Relaxed structures from a DFT study of SiBr4 adsorbed on amorphous HfO2 with 6.7 OH per nm²

They can include metastable forms and reference structures, such as a clean host or a free molecule. Learned potentials proposed many of the starting structures, and made any amorphous part.

A slab (Br4H14Hf28O63Si), relaxed in r2SCAN+rVV10 with the first 49 atoms held:
110
Lattice="11.0452 0 0 -0.3012 10.8186 0 0 0 34" pbc="T T F"
H 3.936 6.808 5
O 4.146 7.473 5.655
H 0.503 1.544 6.021
H 2.618 3.776 6.006
O 1.034 0.885 6.479
O 1.971 3.436 6.627
H 6.892 8.544 6.691
O 1.544 9.102 6.869
O 9.528 8.735 7.066
Hf 3.057 7.979 7.209
H 4.377 10.627 7.22
O 2.018 6.307 7.3
O 4.565 9.685 7.311
O 6.901 8.257 7.61
Hf -0.088 9.996 7.559
O 10.165 4.413 7.75
Hf 2.333 1.742 7.914
O 4.261 1.958 7.916
Hf 1.026 4.792 7.981
H 6.879 6.044 7.958
O 9.872 0.572 8.287
O 6.962 5.309 8.578
O 7.571 2.533 8.751
Hf 8.725 8.243 8.782
O 1.72 0.124 8.932
Hf 5.617 9.168 9.042
O 1.548 3.061 9.13
Hf 8.717 4.309 9.109
O 3.958 7.954 9.117
Hf 5.618 2.347 9.356
O 9.403 6.454 9.389
O 10.53 9.066 9.431
O 5.564 0.263 9.567
Hf 8.797 1.012 9.78
O 7.66 9.826 9.836
O 0.983 5.385 9.872
O 5.046 4.194 9.951
O 6.887 7.56 9.973
O 9.74 2.813 10.215
Hf 6.206 5.764 10.69
O 1.466 8.172 10.661
Hf 0.733 10.249 10.7
Hf -0.152 6.857 10.828
Hf 0.517 3.438 10.92
O 7.726 4.499 10.956
O 4.279 2.079 11.061
O 6.846 1.814 11.203
Hf 3.387 7.977 11.179
O 5.192 9.052 11.168
O 9.954 0.169 11.256
O 0.983 1.477 11.337
O 4.173 6.117 11.33
O 2.789 10.173 11.544
Hf 5.178 0.307 11.644
O 10.293 5.042 11.587
Hf 4.024 3.994 11.776
O 9.409 8.104 11.82
Hf 7.383 8.68 11.765
O 2.079 3.895 12.152
O 6.776 6.868 12.466
O 6.706 10.444 12.526
Hf 7.461 3.131 12.61
O 5.776 4.297 12.603
O 0.447 9.901 12.726
O 0.429 6.852 12.905
Hf 10.763 1.062 12.973
O -0.088 3.149 13.193
O 8.837 1.738 13.289
O 3.016 8.11 13.254
O 4.414 0.138 13.515
Hf 10.249 5.141 13.571
Hf 2.248 10.081 13.746
O 8.278 4.745 13.765
H 5.722 5.081 13.817
Hf 10.167 8.609 13.763
O 7.898 8.715 13.92
O 6.493 1.856 14.002
O 3.206 5.235 13.984
O 1.543 1.226 14.063
Hf 1.83 3.3 14.127
Hf 7.893 0.153 14.188
O 3.88 2.903 14.158
O 9.605 10.518 14.336
Hf 7.517 6.633 14.386
Hf 1.917 6.806 14.382
O 9.535 6.827 14.584
O 0.77 5.027 14.805
O 5.801 5.504 14.757
O 0.991 8.617 14.863
Hf 4.879 1.369 15.057
O 6.476 0.041 15.735
Hf 4.183 4.643 15.676
O 3.083 10.725 15.693
O 2.398 3.541 16.192
O 3.03 6.405 16.196
O 7.308 7.176 16.392
H 6.191 10.205 16.439
H 2.475 10.802 16.435
O 5.064 2.878 16.485
H 1.705 4.034 16.648
H 5.998 2.982 16.864
H 3.007 6.833 17.055
H 5.781 6.256 17.177
Br 7.892 3.583 17.315
O 5.314 5.428 17.409
Br 8.792 9.764 17.428
H 6.094 4.825 17.613
Si 8.253 7.603 17.605
Br 10.181 6.551 17.797
Br 7.153 7.391 19.506

A slab (Br4H14Hf28O63Si), relaxed in r2SCAN+rVV10 with the first 49 atoms held:
110
Lattice="11.0452 0 0 -0.3012 10.8186 0 0 0 34" pbc="T T F"
H 3.936 6.808 5
O 4.146 7.473 5.655
H 0.503 1.544 6.021
H 2.618 3.776 6.006
O 1.034 0.885 6.479
O 1.971 3.436 6.627
H 6.892 8.544 6.691
O 1.544 9.102 6.869
O 9.528 8.735 7.066
Hf 3.057 7.979 7.209
H 4.377 10.627 7.22
O 2.018 6.307 7.3
O 4.565 9.685 7.311
O 6.901 8.257 7.61
Hf -0.088 9.996 7.559
O 10.165 4.413 7.75
Hf 2.333 1.742 7.914
O 4.261 1.958 7.916
Hf 1.026 4.792 7.981
H 6.879 6.044 7.958
O 9.872 0.572 8.287
O 6.962 5.309 8.578
O 7.571 2.533 8.751
Hf 8.725 8.243 8.782
O 1.72 0.124 8.932
Hf 5.617 9.168 9.042
O 1.548 3.061 9.13
Hf 8.717 4.309 9.109
O 3.958 7.954 9.117
Hf 5.618 2.347 9.356
O 9.403 6.454 9.389
O 10.53 9.066 9.431
O 5.564 0.263 9.567
Hf 8.797 1.012 9.78
O 7.66 9.826 9.836
O 0.983 5.385 9.872
O 5.046 4.194 9.951
O 6.887 7.56 9.973
O 9.74 2.813 10.215
Hf 6.206 5.764 10.69
O 1.466 8.172 10.661
Hf 0.733 10.249 10.7
Hf -0.152 6.857 10.828
Hf 0.517 3.438 10.92
O 7.726 4.499 10.956
O 4.279 2.079 11.061
O 6.846 1.814 11.203
Hf 3.387 7.977 11.179
O 5.192 9.052 11.168
O 9.942 0.172 11.27
O 0.969 1.476 11.337
O 4.179 6.116 11.335
O 2.789 10.171 11.53
Hf 5.161 0.305 11.634
O 10.294 5.039 11.587
Hf 4.027 3.999 11.785
O 9.397 8.102 11.832
Hf 7.385 8.692 11.756
O 2.083 3.876 12.156
O 6.776 6.858 12.454
O 6.7 10.446 12.508
Hf 7.475 3.114 12.602
O 5.788 4.28 12.604
O 0.444 9.907 12.734
O 0.414 6.86 12.907
Hf 10.778 1.06 12.991
O -0.075 3.157 13.223
O 3.029 8.126 13.25
O 8.856 1.738 13.304
O 4.395 0.199 13.488
Hf 10.269 5.153 13.571
O 8.293 4.733 13.783
H 5.764 4.949 13.848
Hf 10.182 8.598 13.784
Hf 2.25 10.099 13.768
O 7.855 8.703 13.937
O 6.518 1.867 14.007
O 3.218 5.213 13.978
O 1.568 1.235 14.053
Hf 7.88 0.15 14.172
O 3.903 2.902 14.227
Hf 1.865 3.32 14.157
Hf 7.489 6.625 14.326
Hf 1.962 6.806 14.389
O 9.591 10.498 14.373
O 9.501 6.823 14.614
O 0.778 5.055 14.816
O 5.856 5.405 14.781
O 0.988 8.61 14.855
Hf 4.898 1.345 15.078
Hf 4.201 4.68 15.75
O 3.102 10.736 15.68
O 6.545 0.067 15.759
O 2.396 3.615 16.226
O 3.061 6.479 16.154
O 6.976 7.125 16.388
H 5.97 10.174 16.392
O 5.074 2.853 16.507
H 3.183 10.183 16.475
H 1.726 4.145 16.673
H 6.495 7.932 16.72
H 6.435 6.416 16.822
H 3.387 7.121 16.814
H 5.4 2.848 17.418
O 5.165 5.372 17.484
Br 4.787 8.907 17.699
Si 5.114 5.314 19.075
Br 5.426 3.205 19.76
Br 3.147 5.939 19.839
Br 6.726 6.492 19.986

A slab (Br4H14Hf28O63Si), relaxed in r2SCAN+rVV10 with the first 49 atoms held:
110
Lattice="11.0452 0 0 -0.3012 10.8186 0 0 0 34" pbc="T T F"
H 3.936 6.808 5
O 4.146 7.473 5.655
H 0.503 1.544 6.021
H 2.618 3.776 6.006
O 1.034 0.885 6.479
O 1.971 3.436 6.627
H 6.892 8.544 6.691
O 1.544 9.102 6.869
O 9.528 8.735 7.066
Hf 3.057 7.979 7.209
H 4.377 10.627 7.22
O 2.018 6.307 7.3
O 4.565 9.685 7.311
O 6.901 8.257 7.61
Hf -0.088 9.996 7.559
O 10.165 4.413 7.75
Hf 2.333 1.742 7.914
O 4.261 1.958 7.916
Hf 1.026 4.792 7.981
H 6.879 6.044 7.958
O 9.872 0.572 8.287
O 6.962 5.309 8.578
O 7.571 2.533 8.751
Hf 8.725 8.243 8.782
O 1.72 0.124 8.932
Hf 5.617 9.168 9.042
O 1.548 3.061 9.13
Hf 8.717 4.309 9.109
O 3.958 7.954 9.117
Hf 5.618 2.347 9.356
O 9.403 6.454 9.389
O 10.53 9.066 9.431
O 5.564 0.263 9.567
Hf 8.797 1.012 9.78
O 7.66 9.826 9.836
O 0.983 5.385 9.872
O 5.046 4.194 9.951
O 6.887 7.56 9.973
O 9.74 2.813 10.215
Hf 6.206 5.764 10.69
O 1.466 8.172 10.661
Hf 0.733 10.249 10.7
Hf -0.152 6.857 10.828
Hf 0.517 3.438 10.92
O 7.726 4.499 10.956
O 4.279 2.079 11.061
O 6.846 1.814 11.203
Hf 3.387 7.977 11.179
O 5.192 9.052 11.168
O 9.948 0.17 11.268
O 0.977 1.477 11.337
O 4.183 6.118 11.345
Hf 5.175 0.306 11.649
O 10.291 5.037 11.592
O 2.79 10.163 11.562
Hf 7.399 8.693 11.745
Hf 4.03 4.001 11.77
O 9.418 8.107 11.776
O 2.091 3.871 12.162
O 6.799 6.854 12.448
O 6.701 10.452 12.491
Hf 7.463 3.127 12.616
O 5.759 4.249 12.647
O 0.444 9.907 12.724
O 0.398 6.866 12.907
Hf 10.779 1.064 12.988
O -0.076 3.153 13.228
O 8.851 1.733 13.283
O 3.07 8.079 13.262
O 4.427 0.135 13.533
Hf 10.2 5.154 13.575
Hf 10.15 8.6 13.744
O 8.247 4.721 13.801
O 7.97 8.769 13.835
Hf 2.234 10.108 13.766
O 6.521 1.841 14.029
H 5.798 4.852 14.021
O 3.191 5.182 14.039
H 4.658 7.91 13.96
O 1.575 1.216 14.063
Hf 7.917 0.126 14.154
Hf 1.845 3.332 14.165
O 3.878 2.854 14.337
Hf 7.386 6.696 14.392
Hf 1.904 6.783 14.383
O 9.634 10.529 14.391
O 5.459 8.005 14.531
O 9.44 6.836 14.556
O 0.729 5.057 14.82
O 1.005 8.615 14.843
O 5.885 5.285 14.945
Hf 4.932 1.32 15.1
H 5.141 7.981 15.444
O 3.134 10.655 15.711
O 6.618 0.028 15.794
Hf 4.16 4.614 15.83
O 3.064 6.533 16.116
O 2.327 3.55 16.247
H 6.314 10.036 16.327
H 2.567 10.682 16.488
O 5.105 2.79 16.579
H 1.668 4.037 16.754
Br 7.253 7.575 16.918
H 3.09 6.888 17.009
H 5.703 2.865 17.334
O 4.549 5.207 17.737
Si 4.99 4.95 19.229
Br 6.93 3.847 19.27
Br 3.498 3.684 20.261
Br 5.223 6.819 20.36

A slab (H14Hf28O63), relaxed in r2SCAN+rVV10 with the first 49 atoms held:
105
Lattice="11.0452 0 0 -0.3012 10.8186 0 0 0 30" pbc="T T F"
H 3.936 6.808 5
O 4.146 7.473 5.655
H 0.503 1.544 6.021
H 2.618 3.776 6.006
O 1.034 0.885 6.479
O 1.971 3.436 6.627
H 6.892 8.544 6.691
O 1.544 9.102 6.869
O 9.528 8.735 7.066
Hf 3.057 7.979 7.209
H 4.377 10.627 7.22
O 2.018 6.307 7.3
O 4.565 9.685 7.311
O 6.901 8.257 7.61
Hf -0.088 9.996 7.559
O 10.165 4.413 7.75
Hf 2.333 1.742 7.914
O 4.261 1.958 7.916
Hf 1.026 4.792 7.981
H 6.879 6.044 7.958
O 9.872 0.572 8.287
O 6.962 5.309 8.578
O 7.571 2.533 8.751
Hf 8.725 8.243 8.782
O 1.72 0.124 8.932
Hf 5.617 9.168 9.042
O 1.548 3.061 9.13
Hf 8.717 4.309 9.109
O 3.958 7.954 9.117
Hf 5.618 2.347 9.356
O 9.403 6.454 9.389
O 10.53 9.066 9.431
O 5.564 0.263 9.567
Hf 8.797 1.012 9.78
O 7.66 9.826 9.836
O 0.983 5.385 9.872
O 5.046 4.194 9.951
O 6.887 7.56 9.973
O 9.74 2.813 10.215
Hf 6.206 5.764 10.69
O 1.466 8.172 10.661
Hf 0.733 10.249 10.7
Hf -0.152 6.857 10.828
Hf 0.517 3.438 10.92
O 7.726 4.499 10.956
O 4.279 2.079 11.061
O 6.846 1.814 11.203
Hf 3.387 7.977 11.179
O 5.192 9.052 11.168
O 9.942 0.175 11.274
O 0.977 1.484 11.347
O 4.202 6.131 11.363
Hf 5.148 0.304 11.645
O 10.296 5.044 11.609
O 2.784 10.202 11.56
Hf 7.417 8.725 11.721
O 9.408 8.106 11.809
Hf 4.053 3.966 11.867
O 2.078 3.962 12.122
O 6.803 6.872 12.429
O 6.729 10.468 12.464
Hf 7.474 3.148 12.58
O 5.818 4.319 12.676
O 0.436 9.904 12.723
O 0.381 6.874 12.934
Hf 10.798 1.076 13.002
O -0.042 3.177 13.245
O 3.018 8.101 13.225
O 8.873 1.776 13.305
Hf 10.254 5.173 13.599
O 4.225 10.745 13.567
O 8.28 4.761 13.764
Hf 10.173 8.601 13.776
Hf 2.232 10.075 13.773
O 3.864 2.718 13.857
O 7.896 8.75 13.881
O 6.516 1.852 13.969
Hf 7.907 0.175 14.128
O 1.558 1.209 14.073
Hf 1.895 3.364 14.126
O 3.209 5.161 14.065
H 5.831 4.86 14.204
Hf 7.402 6.654 14.267
Hf 1.988 6.766 14.366
O 9.608 10.521 14.384
O 9.415 6.85 14.642
H 5.457 8.734 14.644
O 0.987 8.626 14.846
Hf 4.852 1.399 14.948
O 0.767 5.074 14.86
O 5.972 5.354 15.075
O 5.709 7.946 15.149
H 4.859 7.523 15.431
O 6.565 0.06 15.734
O 3.092 10.76 15.697
O 3.289 6.842 15.998
Hf 4.229 4.736 16.12
O 2.488 3.425 16.172
H 6.141 10.108 16.298
H 2.763 0.117 16.402
O 5.143 2.785 16.476
H 1.846 3.638 16.855
H 3.261 7.084 16.931
H 5.547 2.769 17.346
O 4.413 5.305 17.806
